Relaxed point defects in CuNbO3 (C2/m)

Each is one defect in a periodic cell, named by the atoms that it adds and removes. Nearby atoms may have rearranged, and its site needn't be the most stable one. Unless it was free, the lattice is the bulk crystal's, which may come from another functional.

One Nb vacancy (Cu16Nb15O48, charge -4, atomic moments summing to 1 μB), loosely relaxed in r2SCAN:
79
Lattice="0.0827 -8.5512 -6.7457 -0.0827 -8.5512 6.7457 -9.4621 0 -6.7852" pbc="T T T"
O -8.006 -8.696 -10.464
O -5.744 -7.303 -9.465
O -5.827 -9.931 -9.448
Nb -7.067 -8.455 -8.48
O -8.502 -9.899 -8.337
Cu -6.738 -12.638 -8.157
Cu -6.845 -4.517 -8.183
Cu -2.09 -8.724 -8.147
O -8.005 -6.893 -8.05
O -6.236 -8.889 -6.866
Cu -4.683 -11.324 -6.772
Cu -4.688 -5.627 -6.763
O -7.74 -12.575 -6.683
Cu -9.308 -9.929 -6.711
O -3.146 -8.89 -6.665
Cu -9.186 -7.136 -6.69
O -7.817 -4.281 -6.681
O -1.401 -6.875 -5.484
Cu -2.633 -12.655 -5.37
Cu -7.302 -8.717 -5.392
Cu -7.643 -16.198 -5.282
Cu -2.523 -4.548 -5.337
O -5.52 -14.221 -5.166
O -0.875 -9.897 -5.196
O -5.682 -5.724 -5.184
O -5.655 -2.925 -5.211
O -5.607 -11.428 -5.144
Nb -2.316 -8.451 -5.055
Nb -7.198 -12.994 -4.961
Nb -7.232 -4.162 -4.954
O -8.173 -14.51 -4.643
O -8.393 -2.895 -4.229
O -3.551 -9.93 -4.084
O -3.655 -7.312 -4.075
O -8.223 -5.697 -4.103
O -8.243 -11.589 -4.02
O -8.218 -8.613 -3.773
O -3.467 -4.418 -3.77
O -3.45 -12.784 -3.735
Nb -4.733 -11.116 -3.429
Nb -9.502 -10.342 -3.417
Nb 0.037 -9.955 -3.372
Nb -4.814 -6.02 -3.435
Nb -4.726 -2.567 -3.361
Nb -4.658 -14.566 -3.349
O -1.384 -8.695 -3.066
O -6 -12.962 -3.015
O -6.009 -4.236 -3.048
O -1.229 -3.02 -2.761
O -1.24 -14.242 -2.676
O -1.062 -11.447 -2.544
O -6.078 -7.151 -2.519
O -5.988 -9.999 -2.444
O -1.28 -5.96 -2.222
Nb -2.256 -4.457 -1.853
Nb -2.234 -12.709 -1.821
Nb -7.137 -8.599 -1.757
O -3.842 -2.876 -1.653
O -3.783 -14.27 -1.599
O -3.806 -11.464 -1.574
O -8.67 -10.004 -1.621
O -8.706 -7.206 -1.601
O -3.929 -5.679 -1.62
Cu -1.814 -7.614 -1.51
Cu -0.285 -15.686 -0.088
O -1.645 -12.83 -0.096
O -2.717 -8.455 -0.086
O -1.736 -4.099 -0.113
Cu -0.155 -1.359 -0.078
Cu -4.772 -11.593 -0.021
O -6.81 -8.486 0.046
Cu -4.781 -5.433 -0.028
O -0.877 -10.006 1.578
O -0.842 -7.202 1.567
Nb -2.41 -8.591 1.721
O -3.56 -10.008 2.382
O -3.477 -7.158 2.492
Nb -0.046 -6.864 3.378
O -1.334 -8.614 3.729

One interstitial O atom (Cu16Nb16O49, charge -1, atomic moments summing to 1 μB), loosely relaxed in r2SCAN:
81
Lattice="0.0827 -8.5512 -6.7457 -0.0827 -8.5512 6.7457 -9.4621 0 -6.7852" pbc="T T T"
O -8.183 -8.552 -10.558
Nb -9.349 -10.313 -10.256
Nb -9.417 -6.836 -10.171
O -5.895 -9.927 -9.467
O -6.004 -7.155 -9.367
Nb -7.032 -8.624 -8.534
O -8.51 -10 -8.39
O -8.524 -7.192 -8.364
Cu -6.807 -4.159 -8.085
O -6.272 -8.638 -6.875
Cu -4.717 -11.537 -6.788
Cu -9.386 -1.385 -6.788
O -7.889 -12.893 -6.726
O -2.913 -8.514 -6.678
Cu -4.697 -5.637 -6.741
O -7.856 -4.089 -6.615
Cu -7.259 -8.374 -5.381
O -8.149 -6.415 -5.32
O -5.679 -14.256 -5.17
O -5.649 -11.452 -5.187
O -0.851 -9.986 -5.194
O -0.849 -7.155 -5.154
O -5.64 -3.046 -5.212
Nb -7.136 -12.825 -5.078
O -5.594 -5.764 -5.137
Nb -2.373 -8.587 -4.939
Nb -7.248 -4.569 -4.94
O -8.249 -11.425 -4.222
O -3.488 -10.008 -4.194
O -8.145 -2.84 -4.231
O -8.254 -14.185 -4.139
O -3.473 -7.21 -4.098
O -3.525 -12.871 -3.773
O -8.229 -8.54 -3.79
O -3.45 -4.324 -3.768
Nb -9.309 -6.755 -3.592
Nb -9.483 -10.236 -3.454
Nb -4.781 -2.629 -3.5
Nb -4.82 -14.54 -3.337
Nb -4.774 -11.12 -3.326
Nb -4.72 -6.021 -3.307
O -8.324 -5.139 -3.273
O -6.025 -12.807 -2.977
O -1.196 -8.575 -3.018
O -5.935 -4.331 -3.016
O -1.274 -14.355 -2.706
O -1.161 -11.496 -2.697
O -5.995 -9.887 -2.657
O -6.017 -7.19 -2.611
O -1.213 -5.672 -2.595
O -1.203 -2.863 -2.639
Nb -2.262 -12.934 -1.937
Nb -2.335 -4.23 -1.811
Nb -7.148 -8.551 -1.683
O -3.882 -14.249 -1.606
O -3.812 -11.438 -1.633
O -8.541 -10.025 -1.643
O -8.608 -7.2 -1.63
O -3.8 -5.72 -1.565
Cu -7.13 -4.44 -1.582
O -3.878 -2.912 -1.646
Cu -2.038 -17.025 -1.446
Cu -2.041 -8.52 -1.405
O -1.755 -12.937 -0.18
Cu -4.774 -11.585 -0.052
O -6.303 -8.566 -0.062
O -1.7 -4.233 -0.1
Cu -0.013 -15.813 -0.014
Cu -0.018 -9.846 -0.043
Cu -0.01 -7.084 0.024
Cu -4.775 -5.618 0.009
O -3.005 -8.51 0.1
Cu -2.701 -12.907 1.343
Cu -7.448 -8.563 1.334
Cu -2.714 -4.301 1.38
O -0.908 -9.907 1.565
O -1.081 -7.049 1.585
Nb -2.475 -8.519 1.851
O -3.529 -10.03 2.556
O -3.684 -7.235 2.664
O -1.226 -8.516 3.708

One interstitial Nb atom (Cu16Nb17O48, charge +5), loosely relaxed in r2SCAN:
81
Lattice="0.0827 -8.5512 -6.7457 -0.0827 -8.5512 6.7457 -9.4621 0 -6.7852" pbc="T T T"
O -8.178 -8.591 -10.543
O -5.811 -7.252 -9.517
O -5.956 -10.126 -9.226
Nb -7.017 -8.462 -8.66
O -8.522 -7.1 -8.457
O -8.509 -10.014 -8.378
Cu -6.82 -4.399 -8.217
Cu -2.055 -8.649 -8.145
Cu -6.975 -11.276 -7.811
O -7.412 -12.984 -6.984
O -6.521 -8.433 -6.915
Cu -4.527 -11.45 -6.781
O -3.204 -8.698 -6.757
Cu -9.458 -7.142 -6.846
Cu -4.767 -5.671 -6.733
O -7.805 -4.459 -6.687
Cu -7.392 -8.457 -5.355
Cu -7.379 -0.131 -5.39
O -5.58 -11.464 -5.261
O -5.522 -14.269 -5.242
O -0.857 -10.038 -5.217
Nb -2.291 -8.645 -5.188
O -0.951 -7.161 -5.229
O -5.702 -5.786 -5.082
O -5.645 -2.947 -5.148
Nb -7.124 -4.263 -5.029
Nb -7.064 -12.963 -4.931
O -8.251 -14.333 -4.427
O -8.218 -11.48 -4.36
O -3.37 -9.959 -4.153
O -8.255 -2.907 -4.212
O -3.454 -7.32 -4.145
O -3.455 -12.847 -3.814
O -3.551 -4.297 -3.849
O -8.256 -8.49 -3.744
Nb -4.612 -11.159 -3.561
O -8.194 -5.493 -3.636
Nb -9.473 -10.326 -3.52
Nb -4.521 -6.008 -3.494
Nb -4.62 -14.567 -3.434
Nb 0.002 -10.314 -3.374
Nb -0.028 -6.892 -3.426
Nb -4.672 -2.525 -3.392
O -6.053 -12.899 -3.123
O -1.17 -8.573 -3.025
O -5.99 -4.339 -2.861
O -5.886 -9.906 -2.788
O -1.18 -5.616 -2.713
O -1.184 -2.924 -2.747
O -1.224 -11.523 -2.65
O -1.283 -14.262 -2.545
O -6.005 -6.93 -2.337
Nb -7.049 -8.753 -1.9
Nb -7.242 -5.453 -1.884
Nb -2.392 -12.798 -1.662
O -8.607 -10.016 -1.706
Nb -2.245 -4.274 -1.717
O -3.714 -2.852 -1.664
O -3.87 -14.234 -1.59
O -3.885 -11.45 -1.638
O -8.496 -7.015 -1.556
O -3.694 -5.691 -1.641
Cu -2.126 -8.514 -1.455
O -6.547 -8.838 -0.166
O -1.543 -12.724 -0.058
O -1.47 -4.236 -0.083
Cu -0.009 -1.398 -0.066
Cu -0.032 -15.837 -0.024
Cu -4.828 -11.556 -0.045
Cu -0.051 -9.815 -0.044
O -3.239 -8.434 -0.034
Cu -4.549 -5.659 -0.007
Cu -2.687 -12.813 1.328
Cu -2.56 -4.254 1.363
O -0.98 -9.888 1.548
O -0.928 -7.044 1.544
Nb -2.469 -8.538 1.593
O -3.633 -9.852 2.541
O -3.427 -7.158 2.587
Nb -0.265 -6.923 3.355
O -1.262 -8.573 3.787

One interstitial Nb atom (Cu16Nb17O48, charge +6, atomic moments summing to 1 μB), loosely relaxed in r2SCAN:
81
Lattice="0.0827 -8.5512 -6.7457 -0.0827 -8.5512 6.7457 -9.4621 0 -6.7852" pbc="T T T"
O -8.172 -8.602 -10.536
O -5.808 -7.247 -9.527
O -5.96 -10.134 -9.198
Nb -7.012 -8.439 -8.665
O -8.529 -7.104 -8.461
O -8.494 -10.041 -8.359
Cu -2.058 -8.659 -8.155
Cu -6.822 -4.388 -8.222
Cu -6.942 -11.216 -7.8
O -7.385 -12.951 -7.003
O -6.526 -8.41 -6.917
Cu -4.528 -11.46 -6.781
O -3.193 -8.719 -6.759
Cu -9.458 -7.119 -6.847
Cu -4.766 -5.668 -6.727
O -7.808 -4.452 -6.693
Cu -7.4 -8.447 -5.36
Cu -7.386 -0.145 -5.388
O -5.571 -11.46 -5.267
O -5.518 -14.263 -5.245
O -0.852 -10.04 -5.216
Nb -2.301 -8.653 -5.178
O -0.949 -7.178 -5.23
O -5.701 -5.783 -5.073
O -5.647 -2.947 -5.141
Nb -7.127 -4.272 -5.034
Nb -7.064 -12.964 -4.935
O -8.246 -14.345 -4.446
O -8.221 -11.48 -4.377
O -8.251 -2.91 -4.208
O -3.368 -9.968 -4.148
O -3.452 -7.321 -4.142
O -3.453 -12.842 -3.815
O -3.557 -4.294 -3.842
O -8.259 -8.492 -3.746
O -8.196 -5.496 -3.639
Nb -4.615 -11.159 -3.544
Nb -9.474 -10.327 -3.531
Nb -4.52 -6.012 -3.485
Nb -4.613 -14.557 -3.434
Nb 0.002 -10.325 -3.377
Nb -0.027 -6.893 -3.437
Nb -4.674 -2.531 -3.394
O -6.056 -12.891 -3.13
O -1.162 -8.58 -3.023
O -5.893 -9.907 -2.791
O -5.999 -4.338 -2.838
O -1.19 -2.919 -2.754
O -1.174 -5.618 -2.721
O -1.222 -11.524 -2.644
O -1.284 -14.265 -2.543
O -6.009 -6.933 -2.328
Nb -7.057 -8.758 -1.904
Nb -7.25 -5.465 -1.889
Nb -2.386 -12.802 -1.653
O -8.614 -10.022 -1.71
Nb -2.235 -4.277 -1.726
O -3.717 -2.865 -1.658
O -3.875 -14.227 -1.587
O -3.884 -11.45 -1.632
O -8.502 -7.02 -1.556
O -3.685 -5.697 -1.637
Cu -2.134 -8.523 -1.469
O -6.557 -8.85 -0.168
Cu -0.075 -9.787 -0.066
O -1.474 -4.233 -0.084
Cu -0.003 -1.414 -0.064
Cu -0.034 -15.831 -0.025
O -1.542 -12.731 -0.049
Cu -4.83 -11.558 -0.04
O -3.227 -8.427 -0.035
Cu -4.538 -5.671 -0.003
Cu -2.677 -12.813 1.344
Cu -2.559 -4.247 1.364
O -0.982 -9.879 1.538
O -0.935 -7.039 1.539
Nb -2.478 -8.538 1.603
O -3.643 -9.85 2.551
O -3.424 -7.153 2.593
Nb -0.272 -6.922 3.346
O -1.265 -8.574 3.78

One interstitial Nb atom (Cu16Nb17O48, charge +4, atomic moments summing to 0.9 μB), loosely relaxed in r2SCAN:
81
Lattice="0.0827 -8.5512 -6.7457 -0.0827 -8.5512 6.7457 -9.4621 0 -6.7852" pbc="T T T"
O -8.181 -8.581 -10.55
O -5.832 -7.23 -9.523
O -5.96 -10.108 -9.205
Nb -7.024 -8.44 -8.654
O -8.539 -7.094 -8.452
O -8.517 -9.989 -8.383
Cu -2.055 -8.651 -8.157
Cu -6.811 -4.376 -8.218
Cu -6.964 -11.242 -7.809
O -7.445 -12.905 -6.94
O -6.502 -8.394 -6.915
Cu -4.523 -11.475 -6.773
O -3.2 -8.681 -6.764
Cu -4.754 -5.667 -6.76
O -7.782 -4.439 -6.682
Cu -7.395 -8.458 -5.369
O -5.579 -11.458 -5.256
O -5.531 -14.261 -5.247
O -0.862 -10.017 -5.218
Nb -2.314 -8.622 -5.179
O -0.957 -7.148 -5.234
O -5.639 -2.933 -5.167
O -5.684 -5.784 -5.123
Nb -7.112 -4.269 -5.009
Nb -7.072 -12.94 -4.928
O -8.247 -14.325 -4.416
O -8.216 -11.475 -4.335
O -3.367 -9.974 -4.17
O -8.253 -2.9 -4.198
O -3.488 -7.324 -4.148
O -3.457 -12.847 -3.819
O -8.259 -8.517 -3.764
O -3.518 -4.313 -3.842
O -8.187 -5.527 -3.704
Nb -4.619 -14.563 -3.453
Nb -4.626 -11.145 -3.544
Nb -9.471 -10.318 -3.488
Nb -4.564 -5.997 -3.486
Nb 0 -10.305 -3.384
Nb -0.027 -6.886 -3.435
Nb -4.715 -2.579 -3.365
O -6.04 -12.88 -3.118
O -1.179 -8.563 -3.031
O -5.949 -4.325 -2.944
O -5.879 -9.871 -2.802
O -1.177 -5.616 -2.72
O -1.173 -2.93 -2.714
O -1.278 -14.256 -2.556
O -1.223 -11.514 -2.649
O -6.031 -6.913 -2.365
Nb -7.042 -8.705 -1.889
Nb -7.307 -5.412 -1.835
Nb -2.385 -12.806 -1.675
O -8.582 -10.017 -1.692
Nb -2.25 -4.286 -1.713
O -3.863 -14.235 -1.606
O -3.875 -11.445 -1.641
O -8.545 -7.115 -1.598
O -3.689 -5.706 -1.637
O -3.705 -2.861 -1.648
Cu -2.122 -8.516 -1.454
O -6.52 -8.816 -0.162
O -1.534 -12.745 -0.07
Cu -0.011 -7.15 -0.052
O -1.463 -4.273 -0.079
Cu -0.001 -1.395 -0.061
Cu -0.043 -15.845 -0.03
Cu -4.812 -11.547 -0.048
Cu -0.047 -9.821 -0.039
O -3.199 -8.491 -0.005
Cu -4.55 -5.662 -0.007
Cu -2.662 -12.828 1.33
Cu -7.455 -8.679 1.353
Cu -2.562 -4.289 1.36
O -0.973 -9.932 1.554
Nb -2.47 -8.596 1.644
O -0.937 -7.087 1.557
O -3.648 -9.9 2.56
O -3.444 -7.183 2.599
Nb -0.226 -6.908 3.358
O -1.268 -8.587 3.768

O in place of one Cu atom (Cu15Nb16O49, charge +1), loosely relaxed in r2SCAN:
80
Lattice="0.0827 -8.5512 -6.7457 -0.0827 -8.5512 6.7457 -9.4621 0 -6.7852" pbc="T T T"
O -8.207 -8.553 -10.344
Nb -9.369 -6.873 -10.053
Nb -9.358 -10.226 -10.047
O -5.856 -9.951 -9.388
O -5.869 -7.106 -9.358
Nb -6.949 -8.539 -8.6
O -8.444 -10.008 -8.279
O -8.458 -7.088 -8.286
Cu -6.747 -12.867 -8.185
Cu -2.05 -8.532 -8.21
Cu -6.745 -4.232 -8.184
O -6.384 -8.55 -6.866
Cu -4.684 -11.498 -6.777
Cu -9.442 -9.862 -6.752
Cu -4.672 -5.619 -6.779
Cu -9.357 -15.6 -6.733
O -7.708 -12.907 -6.678
O -2.979 -8.546 -6.686
O -7.695 -4.182 -6.67
Cu -9.342 -1.506 -6.736
Cu -7.363 -8.561 -5.379
O -5.593 -14.189 -5.173
O -5.633 -11.377 -5.189
O -5.617 -5.729 -5.183
O -5.594 -2.918 -5.17
O -0.806 -9.993 -5.129
O -0.823 -7.123 -5.126
Nb -2.245 -8.566 -5.018
Nb -7.163 -12.823 -4.943
Nb -7.159 -4.285 -4.933
O -8.261 -5.743 -4.252
O -8.278 -11.392 -4.23
O -3.421 -9.926 -4.151
O -8.247 -14.211 -4.119
O -3.437 -7.224 -4.131
O -8.258 -2.925 -4.091
O -3.47 -12.792 -3.789
O -8.25 -8.548 -3.789
O -3.467 -4.321 -3.787
Nb -4.673 -11.115 -3.47
Nb -4.653 -5.991 -3.475
Nb -4.683 -14.531 -3.427
Nb -4.691 -2.571 -3.418
O -5.962 -12.806 -3.041
O -1.215 -8.553 -2.968
O -5.957 -4.291 -3.037
O -1.263 -14.094 -2.711
O -1.275 -2.98 -2.69
O -5.939 -9.941 -2.611
O -5.947 -7.107 -2.552
O -1.219 -11.363 -2.496
O -1.207 -5.705 -2.522
Nb -7.122 -8.532 -2.1
Nb -2.337 -12.753 -1.692
O -8.645 -10.02 -1.698
O -8.665 -7.083 -1.701
Nb -2.338 -4.343 -1.683
O -3.793 -14.204 -1.616
O -3.825 -11.398 -1.594
O -3.805 -5.707 -1.59
O -3.8 -2.897 -1.611
Cu -2.141 -8.58 -1.391
O -1.538 -12.953 -0.058
O -7.012 -8.545 -0.139
O -1.53 -4.169 -0.052
Cu -4.76 -11.527 -0.014
O -3.273 -8.573 0.016
Cu -0.002 -7.22 0.022
Cu -4.754 -5.584 -0.017
O -8.258 -8.553 0.528
Cu -2.629 -12.905 1.375
Cu -2.633 -4.22 1.373
O -0.991 -9.962 1.556
Nb -2.461 -8.561 1.647
O -1.012 -7.141 1.551
O -3.519 -9.943 2.596
O -3.54 -7.195 2.6
Nb -0.139 -10.317 3.399
Nb -0.146 -6.781 3.385
O -1.275 -8.548 3.723

O in place of one Cu atom (Cu15Nb16O49, charge -1), loosely relaxed in r2SCAN:
80
Lattice="0.0827 -8.5512 -6.7457 -0.0827 -8.5512 6.7457 -9.4621 0 -6.7852" pbc="T T T"
O -8.215 -8.551 -10.5
Nb -9.333 -10.213 -10.254
Nb -9.339 -6.891 -10.264
O -5.916 -9.897 -9.355
O -5.93 -7.175 -9.35
Nb -7.085 -8.543 -8.453
O -8.494 -9.99 -8.359
O -8.509 -7.111 -8.363
Cu -6.808 -12.82 -8.138
Cu -1.978 -8.548 -8.138
Cu -6.805 -4.278 -8.137
Cu -4.701 -11.552 -6.752
Cu -9.447 -9.882 -6.781
O -6.308 -8.541 -6.805
Cu -9.461 -7.219 -6.787
Cu -4.694 -5.568 -6.758
O -7.938 -12.824 -6.729
O -7.936 -4.284 -6.73
O -2.973 -8.554 -6.644
Cu -7.33 -8.55 -5.325
O -5.639 -14.23 -5.157
O -5.669 -11.402 -5.178
O -0.891 -9.978 -5.163
O -0.895 -7.137 -5.169
O -5.659 -5.699 -5.184
O -5.64 -2.876 -5.156
Nb -7.087 -12.839 -5.114
Nb -7.087 -4.267 -5.114
Nb -2.425 -8.563 -4.903
O -8.221 -14.179 -4.175
O -8.216 -11.479 -4.16
O -8.21 -5.637 -4.172
O -8.225 -2.931 -4.176
O -3.533 -9.972 -4.145
O -3.537 -7.167 -4.128
O -3.502 -12.808 -3.741
O -8.228 -8.552 -3.725
O -3.499 -4.299 -3.742
Nb -9.464 -6.818 -3.455
Nb -9.458 -10.288 -3.442
Nb -4.759 -14.545 -3.308
Nb -4.811 -11.105 -3.314
Nb -4.799 -5.999 -3.327
Nb -4.77 -2.561 -3.299
O -5.981 -12.828 -2.987
O -1.234 -8.553 -3.03
O -5.983 -4.273 -2.988
O -1.194 -14.192 -2.657
O -1.185 -11.352 -2.599
O -6.059 -9.926 -2.614
O -6.071 -7.157 -2.641
O -1.183 -5.733 -2.623
O -1.204 -2.889 -2.631
Nb -2.276 -12.753 -1.884
Nb -2.278 -4.353 -1.884
Nb -7.177 -8.538 -1.669
O -3.827 -14.21 -1.595
O -3.846 -11.383 -1.594
O -8.617 -9.989 -1.608
O -8.622 -7.098 -1.616
O -3.848 -5.722 -1.596
O -3.836 -2.899 -1.592
Cu -2.066 -8.552 -1.415
O -5.822 -8.475 -0.218
O -1.782 -12.796 -0.128
O -1.785 -4.326 -0.127
Cu -0.105 -15.733 -0.042
Cu -4.796 -11.458 -0.005
Cu -4.809 -5.67 -0.015
Cu -0.104 -1.37 -0.037
O -2.968 -8.559 0.122
O -7.259 -8.558 0.304
Cu -2.719 -12.848 1.395
Cu -2.724 -4.274 1.395
O -0.915 -9.959 1.601
O -0.927 -7.151 1.594
Nb -2.465 -8.563 1.869
O -3.559 -9.99 2.621
O -3.571 -7.149 2.634
O -1.27 -8.55 3.746

O in place of one Cu atom (Cu15Nb16O49, charge -3), loosely relaxed in r2SCAN:
80
Lattice="0.0827 -8.5512 -6.7457 -0.0827 -8.5512 6.7457 -9.4621 0 -6.7852" pbc="T T T"
O -8.216 -8.542 -10.456
Nb -9.326 -6.891 -10.273
Nb -9.363 -10.217 -10.188
O -5.931 -7.133 -9.352
O -5.933 -9.903 -9.332
Nb -7.072 -8.498 -8.489
O -8.504 -9.953 -8.314
O -8.537 -7.09 -8.341
Cu -6.79 -12.844 -8.175
Cu -1.91 -8.609 -8.098
Cu -6.844 -4.136 -8.112
Cu -9.437 -15.845 -6.788
O -6.302 -8.483 -6.828
Cu -4.709 -5.546 -6.813
Cu -9.442 -1.425 -6.767
O -7.822 -12.796 -6.706
Cu -4.696 -11.632 -6.683
Cu -9.459 -9.898 -6.74
O -7.987 -4.093 -6.717
O -2.945 -8.659 -6.639
Cu -7.374 -8.551 -5.39
O -5.706 -5.631 -5.281
O -0.868 -7.18 -5.164
O -5.63 -2.8 -5.163
O -5.629 -14.15 -5.109
O -5.63 -11.355 -5.086
O -0.885 -10.024 -5.122
Nb -7.099 -4.185 -5.119
Nb -7.106 -12.73 -5.024
Nb -2.419 -8.597 -4.893
O -8.245 -5.589 -4.261
O -8.279 -11.435 -4.216
O -3.533 -7.148 -4.237
O -8.213 -14.16 -4.149
O -3.546 -9.941 -4.058
O -8.202 -2.889 -4.113
O -8.311 -8.595 -3.842
O -3.516 -4.249 -3.787
O -3.487 -12.812 -3.711
Nb -4.716 -14.555 -3.388
Nb -9.311 -6.887 -3.446
Nb -4.859 -6.023 -3.43
Nb -9.497 -10.286 -3.263
Nb -4.753 -2.541 -3.297
Nb -4.811 -11.074 -3.168
O -1.247 -8.56 -3.013
O -6.003 -4.267 -3.041
O -5.985 -12.773 -2.933
O -6.161 -7.159 -2.91
O -1.162 -14.285 -2.667
O -1.22 -5.761 -2.653
O -1.156 -11.42 -2.57
O -1.293 -2.953 -2.643
O -5.936 -9.888 -2.298
Nb -2.215 -12.897 -1.884
Nb -2.349 -4.415 -1.898
O -8.553 -10.197 -1.664
O -3.921 -5.744 -1.693
O -3.81 -14.241 -1.61
O -8.528 -7.036 -1.644
O -3.891 -2.946 -1.567
O -3.75 -11.431 -1.545
Cu -2.107 -8.592 -1.416
Nb -6.961 -8.419 -1.261
O -5.571 -7.679 -0.408
O -1.726 -12.933 -0.124
Cu -4.941 -5.825 -0.08
O -1.847 -4.408 -0.137
Cu -4.709 -11.491 0.04
Cu -0.04 -7.215 0.011
O -3.033 -8.678 0.108
O -7.862 -8.768 0.315
Cu -2.697 -12.84 1.378
Cu -2.736 -4.29 1.411
O -0.975 -10.012 1.599
O -0.965 -7.15 1.614
Nb -2.379 -8.613 1.802
O -3.567 -7.188 2.628
O -3.567 -9.914 2.714
O -1.243 -8.581 3.776

O in place of one Cu atom (Cu15Nb16O49, charge -2, atomic moments summing to 0.9 μB), loosely relaxed in r2SCAN:
80
Lattice="0.0827 -8.5512 -6.7457 -0.0827 -8.5512 6.7457 -9.4621 0 -6.7852" pbc="T T T"
O -8.204 -8.539 -10.441
Nb -9.313 -6.889 -10.265
Nb -9.339 -10.224 -10.15
O -5.917 -9.9 -9.329
O -5.919 -7.123 -9.344
Nb -7.048 -8.489 -8.481
O -8.482 -9.958 -8.303
O -8.522 -7.093 -8.334
Cu -6.798 -12.833 -8.177
Cu -1.946 -8.607 -8.136
Cu -6.834 -4.153 -8.115
O -6.293 -8.483 -6.815
Cu -4.713 -5.556 -6.805
O -7.828 -12.801 -6.708
Cu -4.691 -11.615 -6.689
Cu -9.453 -9.891 -6.741
O -7.975 -4.058 -6.72
Cu -9.337 -1.413 -6.736
O -2.885 -8.672 -6.627
Cu -7.348 -8.541 -5.365
O -5.708 -5.64 -5.268
O -0.863 -7.175 -5.153
O -5.62 -2.813 -5.161
O -5.62 -14.16 -5.12
O -5.626 -11.365 -5.096
O -0.823 -9.997 -5.128
Nb -7.095 -4.189 -5.118
Nb -7.088 -12.754 -5.039
Nb -2.414 -8.598 -4.868
O -8.255 -5.588 -4.267
O -8.256 -11.436 -4.199
O -3.54 -7.156 -4.234
O -8.21 -14.154 -4.146
O -3.521 -9.971 -4.071
O -8.189 -2.883 -4.108
O -8.302 -8.583 -3.824
O -3.507 -4.266 -3.774
O -3.488 -12.812 -3.709
Nb -9.352 -6.873 -3.479
Nb -4.707 -14.547 -3.385
Nb -4.852 -6.018 -3.42
Nb -9.501 -10.294 -3.33
Nb -4.751 -2.547 -3.295
Nb -4.815 -11.077 -3.18
O -1.241 -8.57 -3.012
O -6 -4.271 -3.036
O -5.977 -12.776 -2.938
O -6.158 -7.153 -2.868
O -1.177 -14.277 -2.673
O -1.155 -11.416 -2.571
O -1.211 -5.766 -2.634
O -1.263 -2.94 -2.62
O -5.954 -9.867 -2.346
Nb -2.224 -12.887 -1.874
Nb -2.341 -4.418 -1.888
O -8.582 -10.12 -1.663
O -8.568 -7.043 -1.659
O -3.912 -5.767 -1.679
O -3.809 -14.239 -1.604
O -3.759 -11.422 -1.554
O -3.884 -2.957 -1.567
Cu -2.115 -8.597 -1.417
Nb -7.032 -8.428 -1.363
O -5.746 -7.712 -0.345
O -1.724 -12.923 -0.119
Cu -4.956 -5.907 -0.102
O -1.842 -4.392 -0.128
Cu -0.002 -15.775 -0.011
Cu -4.702 -11.497 0.039
Cu -0.037 -7.218 0.005
O -3.067 -8.673 0.097
O -7.949 -8.785 0.312
Cu -2.695 -12.85 1.385
Cu -2.731 -4.28 1.418
O -0.972 -10.009 1.596
O -0.979 -7.158 1.595
Nb -2.411 -8.61 1.792
O -3.568 -7.191 2.62
O -3.557 -9.933 2.703
O -1.255 -8.585 3.758

O in place of one Nb atom (Cu16Nb15O49, charge -1), loosely relaxed in r2SCAN:
80
Lattice="0.0827 -8.5512 -6.7457 -0.0827 -8.5512 6.7457 -9.4621 0 -6.7852" pbc="T T T"
O -8.209 -8.391 -10.679
Nb -8.889 -10.114 -9.986
Nb -9.337 -6.807 -9.961
O -6.564 -10.227 -9.868
O -5.799 -7.202 -9.297
O -8.632 -6.864 -8.269
O -8.622 -10.049 -8.185
Cu -6.815 -4.365 -8.226
Cu -1.952 -8.662 -8.082
O -5.972 -9.469 -7.064
Cu -9.459 -15.741 -6.8
Cu -4.874 -11.087 -6.814
Cu -4.596 -5.688 -6.778
O -7.891 -4.306 -6.793
O -7.707 -12.921 -6.715
Cu -9.396 -1.334 -6.742
O -2.951 -8.837 -6.606
O -5.805 -8.427 -6.267
Cu -2.69 -12.719 -5.413
O -5.706 -5.913 -5.312
O -5.78 -3.069 -5.341
O -5.569 -14.25 -5.175
O -5.624 -11.4 -5.153
Cu -7.097 -7.575 -5.242
O -0.885 -7.076 -5.187
O -0.701 -9.973 -5.066
Nb -7.29 -4.379 -5.066
Nb -7.054 -12.942 -5.008
Nb -2.098 -8.603 -4.987
O -8.161 -6.088 -4.449
O -8.198 -14.224 -4.16
O -8.261 -11.54 -4.159
O -3.394 -7.186 -4.153
O -8.472 -3.259 -4.141
O -3.447 -9.804 -4.016
O -8.254 -8.639 -3.871
O -3.61 -4.26 -3.879
O -3.408 -12.677 -3.752
Nb -9.422 -10.265 -3.52
Nb -4.679 -6.067 -3.468
Nb -4.657 -11.062 -3.422
Nb -5.097 -2.543 -3.442
Nb -4.751 -14.584 -3.199
O -6.095 -4.413 -3.157
O -5.933 -12.845 -3.017
O -1.037 -8.531 -2.933
O -6.011 -7.267 -2.802
O -1.307 -5.524 -2.779
O -1.096 -14.052 -2.742
O -1.111 -11.246 -2.646
O -6.029 -10.033 -2.561
O -1.321 -2.699 -2.61
Nb -2.41 -4.162 -2.022
Nb -2.174 -12.563 -1.922
Nb -7.095 -8.595 -1.839
O -8.614 -7.151 -1.678
O -3.938 -5.639 -1.686
O -4.124 -2.787 -1.725
O -3.677 -14.189 -1.576
O -3.809 -11.357 -1.601
O -8.634 -9.945 -1.64
Cu -6.922 -4.386 -1.531
Cu -2.012 -8.536 -1.391
O -6.376 -8.438 -0.166
O -1.967 -4.201 -0.246
O -1.673 -12.612 -0.14
Cu -4.819 -11.613 -0.092
O -3.102 -8.519 0.039
Cu -0.031 -7.259 0.037
Cu -4.779 -5.571 -0.046
Cu -0.177 -9.96 0.066
Cu -2.743 -12.796 1.298
Cu -7.405 -8.408 1.3
O -0.993 -7.257 1.582
O -1.092 -10.018 1.655
Nb -2.633 -8.586 1.803
O -3.881 -9.892 2.513
O -3.517 -7.11 2.589
Nb -0.16 -6.906 3.379
O -1.33 -8.515 3.764
